Relaxed point defects in AcCuGa6 (P4/mmm)

Each is one defect in a periodic cell, named by the atoms that it adds and removes. Nearby atoms may have rearranged, and its site needn't be the most stable one. Unless it was free, the lattice is the bulk crystal's, which may come from another functional.

One Ac vacancy (Ac5Cu6Ga36), relaxed in r2SCAN:
47
Lattice="-4.4651 -4.4651 -7.7099 -4.4651 -4.4651 7.7099 -13.3953 0 0" pbc="T T T"
Ga -15.736 -4.458 -5.143
Ga -11.163 -4.465 -5.119
Ga -6.59 -4.472 -5.143
Cu -13.411 -4.451 -3.869
Cu -8.915 -4.479 -3.869
Cu -4.465 -4.465 -3.745
Ga -8.93 -6.79 -2.578
Ga -17.881 -6.716 -2.563
Ga -13.374 -6.672 -2.58
Ga -15.6 -4.452 -2.572
Ga -11.163 -4.465 -2.568
Ga -6.725 -4.478 -2.572
Ga -8.952 -2.258 -2.58
Ga -4.444 -2.215 -2.563
Ga -13.396 -2.14 -2.578
Ga -15.621 -6.701 -1.245
Ga -11.117 -6.738 -1.24
Ga -6.749 -6.727 -1.23
Ga -15.576 -2.203 -1.23
Ga -11.209 -2.192 -1.24
Ga -6.704 -2.23 -1.245
Ac -13.369 -8.925 0
Ac -13.377 -4.459 0
Ac -8.949 -4.471 0
Ac -4.465 -4.465 0
Ac -8.956 -0.006 0
Ga -15.621 -6.701 1.245
Ga -11.117 -6.738 1.24
Ga -6.749 -6.727 1.23
Ga -15.576 -2.203 1.23
Ga -11.209 -2.192 1.24
Ga -6.704 -2.23 1.245
Ga -8.93 -6.79 2.578
Ga -17.881 -6.716 2.563
Ga -13.374 -6.672 2.58
Ga -15.6 -4.452 2.572
Ga -11.163 -4.465 2.568
Ga -6.725 -4.478 2.572
Ga -8.952 -2.258 2.58
Ga -4.444 -2.215 2.563
Ga -13.396 -2.14 2.578
Cu -4.465 -4.465 3.745
Cu -13.411 -4.451 3.869
Cu -8.915 -4.479 3.869
Ga -15.736 -4.458 5.143
Ga -11.163 -4.465 5.119
Ga -6.59 -4.472 5.143

One Cu vacancy (Ac6Cu5Ga36), relaxed in r2SCAN:
47
Lattice="-4.4651 -4.4651 -7.7099 -4.4651 -4.4651 7.7099 -13.3953 0 0" pbc="T T T"
Ga -15.675 -4.467 -5.098
Ga -11.163 -4.465 -5.137
Ga -6.651 -4.464 -5.098
Cu -13.379 -4.464 -3.855
Cu -8.946 -4.466 -3.855
Ga -17.865 -6.661 -2.611
Ga -13.398 -6.674 -2.576
Ga -8.925 -6.682 -2.582
Ga -15.675 -4.467 -2.612
Ga -11.163 -4.465 -2.573
Ga -6.651 -4.464 -2.612
Ga -8.928 -2.256 -2.576
Ga -4.46 -2.269 -2.611
Ga -13.401 -2.248 -2.582
Ga -15.646 -6.685 -1.264
Ga -6.687 -6.674 -1.253
Ga -15.639 -2.256 -1.253
Ga -6.68 -2.245 -1.264
Ga -11.156 -6.71 -1.238
Ga -11.169 -2.22 -1.238
Ac -13.392 -4.468 0.007
Ac -8.934 -4.462 0.007
Ac -4.465 -4.465 0.042
Ga -15.634 -6.685 1.238
Ga -6.691 -2.245 1.238
Ga -20.104 -6.721 1.253
Ga -11.145 -6.71 1.264
Ga -11.181 -2.22 1.264
Ga -2.221 -2.209 1.253
Ga -17.866 -6.713 2.582
Ga -13.393 -6.721 2.576
Ga -8.925 -6.734 2.611
Ga -15.611 -4.454 2.582
Ga -11.163 -4.465 2.579
Ga -6.715 -4.476 2.582
Ga -13.4 -2.196 2.611
Ga -8.933 -2.209 2.576
Ga -4.46 -2.217 2.582
Cu -13.389 -4.491 3.855
Cu -4.465 -4.465 3.855
Cu -8.936 -4.439 3.855
Ga -15.611 -4.454 5.128
Ga -11.163 -4.465 5.131
Ga -6.715 -4.476 5.128
Ac -13.392 -4.468 7.703
Ac -8.934 -4.462 7.703
Ac -4.465 -4.465 7.668

One Ga vacancy (Ac6Cu6Ga35), relaxed in r2SCAN:
47
Lattice="-4.4651 -4.4651 -7.7099 -4.4651 -4.4651 7.7099 -13.3953 0 0" pbc="T T T"
Ga -15.628 -4.198 -5.218
Ga -11.162 -4.502 -5.135
Ga -6.706 -4.448 -5.126
Cu -13.406 -4.459 -3.885
Cu -8.931 -4.467 -3.859
Cu -4.454 -4.455 -3.866
Ga -17.941 -6.693 -2.57
Ga -13.395 -6.698 -2.587
Ga -8.85 -6.702 -2.57
Ga -15.615 -4.492 -2.625
Ga -11.171 -4.454 -2.587
Ga -6.701 -4.547 -2.571
Ga -13.371 -2.254 -2.624
Ga -8.93 -2.233 -2.593
Ga -4.49 -2.211 -2.624
Ga -2.233 -2.233 -1.254
Ga -15.639 -6.708 -1.246
Ga -11.151 -6.687 -1.246
Ga -6.697 -2.255 -1.234
Ga -11.163 -2.211 -1.234
Ga -6.698 -6.698 -0.966
Ac -13.398 -8.926 0.006
Ac -8.935 -8.923 -0.01
Ac -17.856 -4.472 -0.01
Ac -13.393 -4.47 0.006
Ac -8.935 -4.462 -0.004
Ac -8.925 -0.003 -0.004
Ga -2.233 -2.233 1.239
Ga -15.697 -6.718 1.27
Ga -11.094 -6.677 1.27
Ga -6.693 -2.339 1.27
Ga -11.168 -2.126 1.27
Ga -18.105 -6.695 2.493
Ga -8.685 -6.701 2.493
Ga -6.697 -4.732 2.492
Ga -13.395 -6.698 2.561
Ga -15.62 -4.482 2.584
Ga -11.164 -4.428 2.575
Ga -13.386 -2.245 2.589
Ga -8.93 -2.233 2.584
Ga -4.475 -2.22 2.589
Cu -8.92 -4.471 3.825
Cu -4.476 -4.476 3.844
Cu -13.395 -4.464 3.851
Ga -11.155 -4.476 5.123
Ga -15.624 -4.384 5.139
Ga -6.711 -4.438 5.085
